Relaxed surfaces of Pb7SnTe8 (Fm-3m)

Miller indices refer to the conventional cell with roughly a = 13.1 Å. A slab's termination, or an adsorbate's site, needn't be the most stable one. Unless it was free, the lattice is the bulk crystal's, which may come from another functional.

A (100) slab with Pb3SnTe4 beyond the crystal's formula (Pb17Sn3Te20), relaxed in r2SCAN+rVV10:
40
Lattice="9.1523 0 0 0 9.1523 0 0 0 27.3633" pbc="T T F"
Te 2.311 2.311 7.221
Te 6.841 2.311 7.221
Te 2.311 6.841 7.221
Te 6.841 6.841 7.221
Pb 0 0 7.414
Pb 4.576 0 7.368
Pb 0 4.576 7.368
Sn 4.576 4.576 7.419
Pb 2.286 2.286 10.348
Pb 6.867 2.286 10.348
Pb 2.286 6.867 10.348
Pb 6.867 6.867 10.348
Te 4.576 0 10.434
Te 0 4.576 10.434
Te 4.576 4.576 10.406
Te 0 0 10.486
Sn 0 0 13.682
Pb 4.576 0 13.682
Te 2.265 2.265 13.682
Te 6.888 2.265 13.682
Pb 0 4.576 13.682
Pb 4.576 4.576 13.682
Te 2.265 6.888 13.682
Te 6.888 6.888 13.682
Te 0 0 16.877
Te 4.576 0 16.929
Te 0 4.576 16.929
Pb 2.286 2.286 17.016
Pb 6.867 2.286 17.016
Te 4.576 4.576 16.957
Pb 2.286 6.867 17.016
Pb 6.867 6.867 17.016
Pb 0 0 19.949
Sn 4.576 4.576 19.944
Pb 4.576 0 19.995
Pb 0 4.576 19.995
Te 2.311 2.311 20.142
Te 6.841 2.311 20.142
Te 2.311 6.841 20.142
Te 6.841 6.841 20.142

A (100) slab with Pb4Te4 beyond the crystal's formula (Pb18Sn2Te20), relaxed in r2SCAN+rVV10:
40
Lattice="9.1523 0 0 0 9.1523 0 0 0 27.4328" pbc="T T F"
Te 4.576 0 7.233
Te 0 4.576 7.233
Te 0 0 7.27
Te 4.576 4.576 7.345
Pb 2.283 2.283 7.406
Pb 6.869 2.283 7.406
Pb 2.283 6.869 7.406
Pb 6.869 6.869 7.406
Pb 0 0 10.417
Pb 4.576 0 10.377
Pb 0 4.576 10.377
Sn 4.576 4.576 10.376
Te 2.313 2.313 10.468
Te 6.84 2.313 10.468
Te 2.313 6.84 10.468
Te 6.84 6.84 10.468
Te 0 0 13.743
Te 4.576 0 13.716
Pb 2.288 2.288 13.716
Pb 6.864 2.288 13.716
Te 0 4.576 13.716
Te 4.576 4.576 13.69
Pb 2.288 6.864 13.716
Pb 6.864 6.864 13.716
Te 2.263 2.263 16.965
Te 6.889 2.263 16.965
Pb 4.576 4.576 17.015
Te 2.263 6.889 16.965
Te 6.889 6.889 16.965
Sn 0 0 17.057
Pb 4.576 0 17.056
Pb 0 4.576 17.056
Pb 2.293 2.293 20.026
Pb 6.859 2.293 20.026
Pb 2.293 6.859 20.026
Pb 6.859 6.859 20.026
Te 0 0 20.087
Te 4.576 0 20.199
Te 0 4.576 20.199
Te 4.576 4.576 20.162

A (100) slab with Pb2Sn2Te4 beyond the crystal's formula (Pb30Sn6Te36), relaxed in r2SCAN+rVV10:
72
Lattice="12.9433 0 0 0 12.9433 0 0 0 27.3633" pbc="T T F"
Te 12.853 3.204 7.227
Te 3.204 12.853 7.227
Te 9.926 6.486 7.258
Te 12.907 9.672 7.251
Te 6.486 9.926 7.258
Te 9.672 12.907 7.251
Pb 0.036 0.036 7.448
Pb 9.914 3.222 7.393
Pb 3.222 9.914 7.393
Sn 12.796 6.574 7.467
Pb 9.759 9.759 7.489
Sn 6.574 12.796 7.467
Pb 3.253 0.073 10.332
Pb 0.073 3.253 10.332
Te 3.252 3.252 10.284
Pb 9.665 6.484 10.33
Pb 6.484 9.665 10.33
Pb 12.936 9.717 10.386
Pb 9.717 12.936 10.386
Te 0.003 0.003 10.51
Te 6.474 0.013 10.455
Te 9.711 3.238 10.458
Te 0.013 6.474 10.455
Te 6.493 6.493 10.503
Te 3.238 9.711 10.458
Te 9.699 9.699 10.539
Pb 6.468 3.318 10.561
Pb 3.318 6.468 10.561
Pb 3.216 3.216 13.41
Te 6.48 3.258 13.592
Te 3.258 6.48 13.592
Sn 0 0 13.682
Te 3.201 0.005 13.67
Pb 6.472 0 13.682
Te 0.005 3.201 13.67
Pb 9.787 3.156 13.682
Pb 0 6.472 13.682
Sn 6.472 6.472 13.682
Te 12.938 9.742 13.694
Pb 3.156 9.787 13.682
Te 9.742 12.938 13.694
Te 9.685 6.464 13.771
Te 6.464 9.685 13.771
Pb 9.728 9.728 13.954
Te 3.244 3.244 16.824
Pb 9.625 6.475 16.802
Pb 6.475 9.625 16.802
Te 9.705 3.232 16.906
Te 6.45 6.45 16.86
Te 12.93 6.47 16.908
Te 3.232 9.705 16.906
Te 6.47 12.93 16.908
Te 12.94 12.94 16.854
Pb 3.227 0.007 16.978
Pb 0.007 3.227 16.978
Pb 6.46 3.278 17.033
Pb 3.278 6.46 17.033
Pb 12.87 9.69 17.031
Pb 9.69 12.87 17.031
Te 9.692 9.692 17.079
Sn 6.369 0.147 19.896
Pb 3.185 3.185 19.874
Sn 0.147 6.369 19.896
Pb 12.908 12.908 19.915
Pb 9.721 3.03 19.971
Pb 3.03 9.721 19.971
Te 3.272 0.037 20.113
Te 9.74 0.091 20.136
Te 6.457 3.017 20.105
Te 0.037 3.272 20.113
Te 3.017 6.457 20.105
Te 0.091 9.74 20.136

A (100) slab with Pb4Sn2Te8 beyond the crystal's formula (Pb32Sn6Te40), relaxed in r2SCAN+rVV10:
78
Lattice="9.1523 0 0 0 18.3046 0 0 0 27.3633" pbc="T T F"
Te 2.315 2.301 7.222
Te 6.838 2.301 7.222
Te 2.443 6.691 7.19
Te 6.71 6.691 7.19
Te 2.443 11.614 7.19
Te 6.71 11.614 7.19
Te 2.315 16.003 7.222
Te 6.838 16.003 7.222
Pb 4.576 9.152 7.332
Pb 4.576 0 7.397
Pb 0 4.58 7.362
Pb 0 13.724 7.362
Pb 0 0 7.457
Sn 4.576 4.66 7.527
Sn 4.576 13.644 7.527
Pb 2.264 6.886 10.315
Pb 6.888 6.886 10.315
Pb 2.264 11.418 10.315
Pb 6.888 11.418 10.315
Pb 2.275 2.275 10.377
Pb 6.877 2.275 10.377
Te 0 4.577 10.428
Te 0 9.152 10.393
Te 4.576 9.152 10.39
Te 0 13.728 10.428
Pb 2.275 16.03 10.377
Pb 6.877 16.03 10.377
Te 0 0 10.499
Te 4.576 0 10.466
Te 4.576 4.573 10.462
Te 4.576 13.732 10.462
Sn 0 9.152 13.426
Pb 4.576 0 13.708
Te 2.266 2.267 13.709
Te 6.886 2.267 13.709
Pb 0 4.576 13.682
Pb 4.576 4.576 13.682
Te 2.266 6.885 13.655
Te 6.886 6.885 13.655
Pb 4.576 9.152 13.655
Te 2.266 11.419 13.655
Te 6.886 11.419 13.655
Pb 0 13.728 13.682
Pb 4.576 13.728 13.682
Te 2.266 16.038 13.709
Te 6.886 16.038 13.709
Sn 0 0 13.937
Te 0 4.575 16.935
Te 4.576 4.58 16.901
Te 0 9.152 16.864
Te 4.576 9.152 16.897
Te 0 13.729 16.935
Te 4.576 13.725 16.901
Te 0 0 16.971
Te 4.576 0 16.973
Pb 2.264 2.266 17.049
Pb 6.888 2.266 17.049
Pb 2.275 6.877 16.986
Pb 6.877 6.877 16.986
Pb 2.275 11.427 16.986
Pb 6.877 11.427 16.986
Pb 2.264 16.039 17.049
Pb 6.888 16.039 17.049
Sn 4.576 4.492 19.836
Sn 4.576 13.812 19.836
Pb 0 9.152 19.906
Pb 4.576 0 20.032
Pb 0 4.572 20.002
Pb 4.576 9.152 19.966
Pb 0 13.733 20.002
Te 2.315 6.851 20.142
Te 6.838 6.851 20.142
Te 2.315 11.454 20.142
Te 6.838 11.454 20.142
Te 2.443 2.462 20.173
Te 6.71 2.462 20.173
Te 2.443 15.843 20.173
Te 6.71 15.843 20.173

A (100) slab with Pb4Sn2Te8 beyond the crystal's formula (Pb32Sn6Te40), relaxed in r2SCAN+rVV10:
78
Lattice="9.1523 0 0 0 18.3046 0 0 0 27.3633" pbc="T T F"
Te 2.171 6.962 7.091
Te 6.963 2.196 7.216
Te 2.727 2.725 7.16
Te 6.477 6.45 7.157
Te 2.296 11.442 7.218
Te 6.877 11.437 7.177
Te 2.39 15.933 7.215
Te 6.868 16.021 7.216
Pb 4.633 0.066 7.417
Pb 9.111 4.553 7.414
Pb 4.539 9.199 7.422
Pb 9.108 13.744 7.416
Sn 4.434 13.815 7.426
Pb 8.982 18.26 7.425
Pb 9.105 9.414 7.47
Sn 4.066 5.126 7.862
Te 4.591 0.001 10.443
Pb 2.303 2.331 10.424
Pb 6.929 2.421 10.369
Te 0.062 4.621 10.43
Pb 6.885 6.871 10.415
Te 4.547 9.078 10.445
Pb 2.286 11.359 10.405
Te 0.011 13.711 10.448
Te 4.597 13.695 10.372
Pb 2.298 16.002 10.409
Pb 6.878 16.003 10.397
Te 0.058 9.071 10.488
Pb 6.883 11.237 10.486
Te 0.024 18.299 10.482
Te 4.566 4.606 10.582
Pb 4.641 13.647 13.549
Sn 0 0 13.682
Pb 4.576 0 13.682
Te 2.27 2.274 13.662
Te 6.886 2.273 13.685
Pb 0.024 4.606 13.658
Te 2.251 6.913 13.696
Te 6.884 6.886 13.661
Sn 0 9.152 13.682
Pb 4.576 9.152 13.682
Te 2.269 11.419 13.702
Te 6.902 11.391 13.667
Pb 9.129 13.699 13.705
Te 2.267 16.032 13.679
Te 6.882 16.031 13.701
Pb 4.512 4.658 13.814
Te 4.586 13.699 16.781
Te 4.561 -0.001 16.921
Te 9.128 0.006 16.881
Te 9.141 4.594 16.915
Pb 2.269 7.067 16.878
Te 4.605 9.226 16.919
Te 9.094 9.233 16.875
Pb 2.267 11.433 16.948
Te 9.09 13.684 16.933
Pb 6.85 15.973 16.94
Pb 2.274 2.302 16.966
Pb 6.855 2.303 16.954
Te 4.555 4.61 16.992
Pb 6.867 6.945 16.959
Pb 2.223 15.884 16.994
Sn 5.086 13.179 19.501
Pb 0.17 0.045 19.938
Sn 4.718 4.489 19.937
Pb 0.044 4.56 19.947
Pb 0.047 8.89 19.893
Pb 4.614 9.106 19.941
Pb 0.041 13.752 19.949
Pb 4.519 18.238 19.946
Te 2.284 2.283 20.148
Te 6.762 2.371 20.148
Te 6.856 6.863 20.146
Te 2.189 16.109 20.148
Te 2.275 6.867 20.186
Te 2.675 11.854 20.207
Te 6.426 15.58 20.203
Te 6.981 11.342 20.273

A (100) slab with Pb4Sn2Te6 beyond the crystal's formula (Pb32Sn6Te38), relaxed in r2SCAN+rVV10:
76
Lattice="9.1523 0 0 0 18.3046 0 0 0 27.3633" pbc="T T F"
Te 2.359 2.294 7.219
Te 6.834 2.397 7.194
Te 6.889 6.876 7.208
Te 6.848 11.373 7.178
Te 2.349 11.505 7.223
Te 2.304 15.973 7.219
Te 6.885 16.011 7.216
Pb 9.005 4.509 7.427
Pb 4.675 9.288 7.449
Pb 9.115 13.73 7.438
Pb 4.493 18.219 7.421
Sn 4.607 4.331 7.474
Pb 8.954 9.213 7.482
Sn 4.415 13.676 7.481
Pb 9.127 18.151 7.467
Te 4.589 0.009 10.441
Pb 2.272 2.323 10.384
Te 0.05 4.634 10.425
Te 4.541 4.621 10.4
Pb 6.851 6.862 10.358
Te 4.536 9.096 10.443
Pb 2.265 11.359 10.405
Te 4.573 13.718 10.421
Pb 6.849 15.995 10.381
Te 9.149 0.007 10.494
Pb 6.876 2.455 10.454
Te 0.038 9.095 10.498
Te 0 13.716 10.455
Pb 2.285 15.998 10.452
Pb 6.869 11.258 10.581
Pb 0.036 4.623 13.647
Pb 4.549 4.615 13.648
Te 2.267 6.907 13.645
Sn 0 0 13.682
Pb 4.576 0 13.682
Te 2.265 2.267 13.68
Te 6.893 2.275 13.676
Te 6.89 6.89 13.676
Sn 0 9.152 13.682
Pb 4.576 9.152 13.682
Te 2.263 11.415 13.688
Te 6.885 11.398 13.718
Pb 4.603 13.69 13.716
Pb 9.117 13.682 13.717
Te 2.26 16.03 13.687
Te 6.887 16.038 13.683
Pb 2.283 7.047 16.782
Pb 6.867 2.306 16.912
Te 0 4.589 16.909
Te 4.58 4.587 16.942
Te 4.617 9.209 16.92
Te 9.115 9.209 16.865
Te 9.102 13.67 16.938
Pb 2.276 15.849 16.909
Te 0.003 18.297 16.869
Te 4.563 18.296 16.922
Pb 2.304 2.31 16.982
Pb 6.888 6.945 16.958
Pb 2.302 11.442 17.005
Te 4.612 13.683 16.963
Pb 6.88 15.982 16.979
Pb 4.659 0.086 19.942
Pb 0.026 0.154 19.896
Pb 0.038 4.574 19.925
Sn 4.737 4.629 19.882
Pb 4.477 9.017 19.914
Pb 0.198 9.091 19.882
Pb 0.147 13.796 19.936
Sn 4.546 13.974 19.889
Te 2.267 2.293 20.147
Te 6.849 2.331 20.145
Te 6.803 6.799 20.141
Te 6.794 16.011 20.144
Te 2.304 6.931 20.185
Te 2.263 11.429 20.155
Te 2.318 15.907 20.169

A (100) slab with Pb6Te8 beyond the crystal's formula (Pb34Sn4Te40), relaxed in r2SCAN+rVV10:
78
Lattice="9.1523 0 0 0 18.3046 0 0 0 27.4328" pbc="T T F"
Te 4.576 0.01 7.229
Te 0 13.716 7.234
Te 0 -0.001 7.282
Te 0 4.595 7.254
Te 4.576 9.147 7.257
Te 0 9.173 7.344
Pb 2.325 2.364 7.419
Pb 6.827 2.364 7.419
Te 4.576 4.607 7.359
Pb 2.208 11.383 7.434
Pb 6.944 11.383 7.434
Pb 2.265 16.07 7.418
Pb 6.887 16.07 7.418
Pb 2.219 6.966 7.458
Pb 6.933 6.966 7.458
Te 4.576 13.723 7.611
Pb 4.576 0.046 10.366
Pb 0 0.091 10.395
Pb 0 4.641 10.384
Sn 4.576 4.791 10.389
Pb 4.576 9.134 10.392
Pb 0 13.737 10.372
Te 2.278 2.29 10.473
Te 6.875 2.29 10.473
Te 2.303 6.876 10.505
Te 6.849 6.876 10.505
Te 2.423 11.579 10.488
Te 6.729 11.579 10.488
Sn 4.576 13.629 10.498
Te 2.408 15.897 10.468
Te 6.745 15.897 10.468
Te 4.576 13.747 13.447
Te 0 0.009 13.728
Te 4.576 0.002 13.707
Pb 2.288 2.288 13.716
Pb 6.864 2.288 13.716
Te 0 4.574 13.726
Te 4.576 4.567 13.705
Pb 2.324 6.821 13.705
Pb 6.829 6.821 13.705
Te 4.576 9.153 13.726
Pb 2.288 11.44 13.716
Pb 6.864 11.44 13.716
Te 0 13.728 13.706
Pb 2.253 16.06 13.727
Pb 6.9 16.06 13.727
Te 0 9.134 13.986
Sn 0 9.252 16.935
Te 2.153 11.302 16.945
Te 6.999 11.302 16.945
Te 2.273 16.005 16.928
Te 6.879 16.005 16.928
Te 2.298 2.286 16.96
Te 6.854 2.286 16.96
Pb 4.576 4.485 17.038
Te 2.168 6.984 16.964
Te 6.984 6.984 16.964
Pb 0 13.746 17.041
Sn 0 18.09 17.044
Pb 4.576 18.239 17.048
Pb 0 4.53 17.066
Pb 4.576 9.144 17.061
Te 0 9.158 19.822
Pb 2.251 2.212 20.014
Pb 6.902 2.212 20.014
Pb 2.311 6.81 20.015
Pb 6.841 6.81 20.015
Pb 2.368 11.497 19.998
Pb 6.784 11.497 19.998
Pb 2.357 15.915 19.975
Pb 6.795 15.915 19.975
Te 4.576 13.708 20.088
Te 0 18.273 20.074
Te 0 4.566 20.204
Te 4.576 4.577 20.151
Te 4.576 9.165 20.198
Te 0 13.733 20.175
Te 4.576 18.286 20.179

A (100) slab with Sn2Te2 beyond the crystal's formula (Pb28Sn6Te34), relaxed in r2SCAN+rVV10:
68
Lattice="9.1523 0 0 0 18.3046 0 0 0 27.3633" pbc="T T F"
Te 6.892 2.221 7.212
Te 2.316 2.386 7.233
Te 2.401 15.918 7.236
Te 2.284 6.79 7.261
Te 6.869 15.91 7.258
Pb 8.982 0.099 7.446
Pb 0.17 4.545 7.407
Sn 4.231 4.687 7.432
Pb 4.702 18.144 7.434
Sn 4.564 14.071 7.474
Pb 6.84 2.283 10.326
Pb 2.3 6.937 10.336
Pb 2.227 15.994 10.298
Pb 6.954 15.957 10.345
Pb 2.319 2.229 10.367
Te 4.566 4.571 10.427
Te 4.589 9.172 10.35
Te 0.009 13.709 10.441
Te 0.008 4.563 10.456
Te -0.001 9.151 10.465
Te 4.585 13.741 10.464
Te 0.009 18.297 10.487
Te 4.581 18.27 10.492
Pb 6.842 6.946 10.561
Pb 2.245 11.45 10.557
Pb 6.912 11.451 10.59
Sn 0.063 9.101 13.473
Pb 4.54 9.137 13.467
Te 6.886 6.877 13.597
Te 2.274 11.416 13.596
Te 6.874 11.41 13.624
Te 6.889 2.285 13.675
Pb 0 4.576 13.682
Pb 4.576 4.576 13.682
Te 2.263 6.867 13.689
Pb 0 13.728 13.682
Pb 4.576 13.728 13.682
Te 2.278 16.046 13.739
Te 2.266 2.275 13.767
Te 6.878 16.041 13.767
Pb 4.613 0.016 13.896
Sn 9.089 0.051 13.89
Pb 2.31 2.206 16.803
Pb 2.24 16.006 16.774
Pb 6.907 16.007 16.806
Te 0.001 0.001 16.899
Te 4.586 4.581 16.937
Te 9.144 4.59 16.908
Te 4.571 9.187 16.871
Te 9.143 9.16 16.876
Te 4.567 13.716 16.9
Te 9.143 13.748 16.922
Pb 6.852 2.215 17.027
Pb 2.312 6.87 17.037
Pb 6.833 6.923 16.997
Pb 2.198 11.5 17.018
Te 4.563 18.285 17.013
Pb 6.926 11.463 17.066
Sn 4.921 4.466 19.931
Pb 0.17 9.054 19.918
Pb 4.451 9.313 19.929
Sn 4.588 13.386 19.889
Pb 8.982 4.608 19.956
Te 6.868 2.362 20.102
Te 6.837 6.766 20.13
Te 2.283 11.547 20.106
Te 6.751 11.539 20.128
Te 2.26 6.932 20.151

A (100) slab with Pb6Te8 beyond the crystal's formula (Pb34Sn4Te40), relaxed in r2SCAN+rVV10:
78
Lattice="9.1523 0 0 0 18.3046 0 0 0 27.4328" pbc="T T F"
Te 0.032 4.576 7.239
Te 4.603 9.158 7.222
Te 9.14 13.712 7.221
Te 4.557 18.293 7.236
Te 0.004 0.011 7.318
Te 0.005 9.145 7.307
Pb 2.284 2.275 7.426
Te 4.602 4.538 7.417
Pb 2.312 6.686 7.411
Pb 6.887 6.823 7.41
Pb 2.288 11.427 7.396
Te 4.594 13.717 7.393
Pb 6.866 16.058 7.41
Pb 2.274 16.185 7.404
Pb 6.879 11.426 7.468
Pb 4.605 0.026 10.322
Pb 9.135 4.542 10.324
Pb 9.134 0.023 10.368
Te 6.825 2.329 10.372
Sn 4.623 4.527 10.356
Pb 0.011 9.139 10.402
Pb 4.585 9.146 10.357
Pb 0.001 13.726 10.357
Sn 4.592 13.717 10.372
Te 2.332 2.322 10.49
Te 2.333 6.816 10.481
Te 6.833 6.816 10.473
Te 2.33 11.473 10.459
Te 6.835 11.471 10.519
Te 2.331 15.98 10.478
Te 6.832 15.982 10.473
Pb 6.861 2.291 13.489
Te 4.574 13.731 13.644
Pb 2.287 2.286 13.728
Te 0.002 4.579 13.728
Te 4.574 4.579 13.672
Pb 2.288 6.864 13.716
Pb 6.864 6.864 13.716
Te 4.574 9.149 13.704
Pb 2.289 11.443 13.705
Te 0.003 13.731 13.705
Pb 2.288 16.017 13.716
Pb 6.864 16.017 13.716
Te 4.573 18.302 13.728
Te 0.003 9.149 13.761
Te 0.002 18.302 13.788
Pb 6.867 11.438 13.944
Te 6.894 2.257 16.914
Te 2.244 11.406 16.943
Te 2.246 2.255 16.973
Pb 4.566 4.59 17.031
Te 2.243 6.912 16.952
Te 6.896 6.912 16.96
Te 2.246 16.053 16.955
Te 6.896 16.051 16.96
Pb 4.575 0.003 17.076
Sn 9.137 0.012 17.061
Pb 9.143 4.583 17.076
Pb 4.594 9.186 17.109
Sn 9.105 9.202 17.076
Te 6.904 11.4 17.061
Pb 4.594 13.705 17.065
Pb 9.124 13.702 17.111
Te 9.134 0.011 20.04
Pb 2.288 2.302 20.037
Pb 6.85 2.302 19.965
Pb 6.841 6.905 20.023
Pb 2.264 7.043 20.022
Te 9.127 9.19 20.016
Pb 2.292 11.454 20.007
Pb 2.302 15.848 20.029
Pb 6.863 15.975 20.023
Te 4.571 4.583 20.125
Te 4.573 13.718 20.115
Te 4.589 0.017 20.212
Te 9.125 4.571 20.211
Te 4.544 9.152 20.194
Te 0.019 13.74 20.196

A (100) slab with Pb22Te22 beyond the crystal's formula (Pb36Sn2Te38), relaxed in r2SCAN+rVV10:
76
Lattice="9.1523 0 0 0 18.3046 0 0 0 27.4328" pbc="T T F"
Te 0 0.078 7.235
Te 0 4.579 7.23
Te 0 9.089 7.16
Te 4.576 9.171 7.226
Te 0 13.732 7.226
Te 4.576 18.293 7.228
Te 4.576 13.722 7.309
Pb 2.175 2.176 7.473
Pb 6.977 2.176 7.473
Pb 2.158 6.993 7.473
Pb 6.994 6.993 7.473
Pb 2.315 11.461 7.464
Pb 6.837 11.461 7.464
Pb 2.338 15.956 7.461
Pb 6.814 15.956 7.461
Pb 4.576 0.05 10.403
Pb 0 4.587 10.4
Pb 4.576 9.098 10.405
Pb 0 13.725 10.405
Pb 0 0.14 10.518
Te 2.314 2.328 10.472
Te 6.838 2.328 10.472
Te 2.31 6.837 10.473
Te 6.842 6.837 10.473
Te 2.325 11.475 10.478
Te 6.827 11.475 10.478
Sn 4.576 13.715 10.474
Te 2.316 15.995 10.476
Te 6.836 15.995 10.476
Pb 0 9.021 10.597
Te 4.576 0.002 13.715
Pb 2.315 2.324 13.695
Pb 6.837 2.324 13.695
Te 0 4.577 13.716
Te 4.576 4.589 13.706
Pb 2.288 6.864 13.716
Pb 6.864 6.864 13.716
Te 0 9.139 13.727
Te 4.576 9.151 13.716
Pb 2.261 11.404 13.738
Pb 6.891 11.404 13.738
Te 0 13.727 13.717
Te 4.576 13.721 13.67
Pb 2.288 16.017 13.716
Pb 6.864 16.017 13.716
Te 0 0.008 13.762
Pb 4.576 4.707 16.836
Pb 4.576 13.589 16.915
Sn 0 0.013 16.959
Pb 4.576 0.003 17.028
Te 2.251 2.253 16.955
Te 6.901 2.253 16.955
Pb 0 4.631 17.028
Te 2.266 6.891 16.96
Te 6.886 6.891 16.96
Pb 4.576 9.142 17.033
Te 2.262 11.401 16.961
Te 6.89 11.401 16.961
Pb 0 13.678 17.029
Te 2.26 16.038 16.957
Te 6.892 16.038 16.957
Pb 2.261 2.267 19.969
Pb 6.891 2.267 19.969
Pb 2.418 6.736 19.96
Pb 6.734 6.736 19.96
Pb 2.401 11.552 19.959
Pb 6.751 11.552 19.959
Pb 2.238 16.077 19.972
Pb 6.914 16.077 19.972
Te 0 0.007 20.124
Te 0 4.557 20.206
Te 4.576 9.149 20.203
Te 0 13.74 20.205
Te 4.576 13.65 20.198
Te 4.576 18.301 20.207
Te 4.576 4.64 20.273

A (100) slab with Sn2Te4 beyond the crystal's formula (Pb28Sn6Te36), relaxed in r2SCAN+rVV10:
70
Lattice="9.1523 0 0 0 18.3046 0 0 0 27.3633" pbc="T T F"
Te 2.397 2.302 7.25
Te 6.755 2.302 7.25
Te 2.551 6.504 7.154
Te 6.601 6.504 7.154
Te 2.317 16.01 7.274
Te 6.835 16.01 7.274
Pb 0 4.624 7.374
Pb 0 0.142 7.521
Sn 4.576 14.198 7.477
Pb 4.576 18.262 7.531
Sn 4.576 4.543 7.635
Pb 2.331 6.918 10.235
Pb 6.821 6.918 10.235
Te 4.576 9.19 10.265
Pb 2.288 2.256 10.444
Pb 6.864 2.256 10.444
Te 0 4.56 10.445
Te 0 9.113 10.369
Te 0 13.722 10.431
Te 4.576 13.74 10.436
Pb 2.232 15.99 10.368
Pb 6.921 15.99 10.368
Te 0 -0.002 10.527
Te 4.576 4.545 10.509
Pb 2.229 11.442 10.538
Pb 6.924 11.442 10.538
Te 4.576 18.259 10.591
Sn 0 9.028 13.379
Pb 4.576 9.106 13.384
Te 2.268 6.863 13.621
Te 6.884 6.863 13.621
Te 2.275 11.404 13.572
Te 6.878 11.404 13.572
Te 2.268 2.289 13.742
Te 6.884 2.289 13.742
Pb 0 4.576 13.682
Pb 4.576 4.576 13.682
Pb 0 13.728 13.682
Pb 4.576 13.728 13.682
Te 2.275 16.053 13.791
Te 6.878 16.053 13.791
Pb 4.576 0.047 13.98
Sn 0 0.125 13.984
Te 0 9.154 16.836
Te 4.576 9.198 16.772
Pb 2.229 16.015 16.825
Pb 6.924 16.015 16.825
Te 0 4.592 16.918
Te 4.576 4.607 16.854
Pb 2.288 6.896 16.92
Pb 6.864 6.896 16.92
Te 0 13.735 16.932
Te 4.576 13.717 16.928
Te 0 0.039 16.995
Pb 2.232 11.466 16.995
Pb 6.921 11.466 16.995
Pb 2.331 2.234 17.128
Pb 6.821 2.234 17.128
Te 4.576 18.267 17.098
Sn 4.576 4.609 19.729
Pb 0 9.011 19.842
Pb 4.576 9.194 19.832
Sn 4.576 13.259 19.887
Pb 0 4.528 19.989
Te 2.397 6.85 20.114
Te 6.755 6.85 20.114
Te 2.317 11.447 20.089
Te 6.835 11.447 20.089
Te 2.551 2.648 20.21
Te 6.601 2.648 20.21

A (100) slab with Pb5Sn3Te12 beyond the crystal's formula (Pb26Sn6Te36), relaxed in r2SCAN+rVV10:
68
Lattice="12.9433 0 0 0 12.9433 0 0 0 27.3633" pbc="T T F"
Te 6.471 2.518 7.145
Te 0 3.953 7.145
Te 0 8.99 7.145
Te 6.471 10.425 7.145
Te 10.093 0 7.441
Pb 9.707 3.236 7.414
Te 9.322 6.472 7.441
Pb 9.707 9.707 7.414
Sn 7.319 0 7.76
Sn 12.096 6.472 7.76
Pb 0.037 3.22 10.336
Pb 6.434 3.251 10.336
Pb 0.037 9.723 10.336
Pb 6.434 9.692 10.336
Te 3.236 3.236 10.354
Te 9.707 3.236 10.448
Te 3.236 9.707 10.354
Te 9.707 9.707 10.448
Te 0.091 0 10.482
Pb 3.219 0 10.456
Te 6.602 0 10.546
Pb 3.253 6.472 10.456
Te 6.381 6.472 10.482
Te 12.813 6.472 10.546
Pb 9.936 0 10.569
Pb 9.479 6.472 10.569
Pb 3.236 3.236 13.439
Pb 3.236 9.707 13.439
Te 3.22 0 13.497
Te 3.252 6.472 13.497
Sn 0 0 13.682
Pb 6.472 0 13.682
Te 0 3.22 13.682
Te 6.472 3.252 13.682
Pb 0 6.472 13.682
Sn 6.472 6.472 13.682
Te 0 9.724 13.682
Te 6.472 9.691 13.682
Te 9.723 0 13.866
Pb 9.707 3.236 13.924
Te 9.691 6.472 13.866
Pb 9.707 9.707 13.924
Pb 3.007 0 16.794
Te 6.341 0 16.817
Te 0.131 6.472 16.817
Pb 3.464 6.472 16.794
Pb 9.724 0 16.908
Te 12.852 0 16.881
Te 3.236 3.236 16.915
Te 6.563 6.472 16.881
Pb 9.691 6.472 16.908
Te 3.236 9.707 16.915
Te 9.707 3.236 17.009
Pb 12.906 3.22 17.028
Pb 6.509 3.251 17.028
Pb 6.509 9.692 17.028
Te 9.707 9.707 17.009
Pb 12.906 9.723 17.028
Sn 5.625 0 19.603
Sn 0.847 6.472 19.603
Te 2.85 0 19.922
Pb 3.236 3.236 19.949
Te 3.621 6.472 19.922
Pb 3.236 9.707 19.949
Te 6.472 2.518 20.218
Te 0 3.953 20.218
Te 0 8.99 20.218
Te 6.472 10.425 20.218
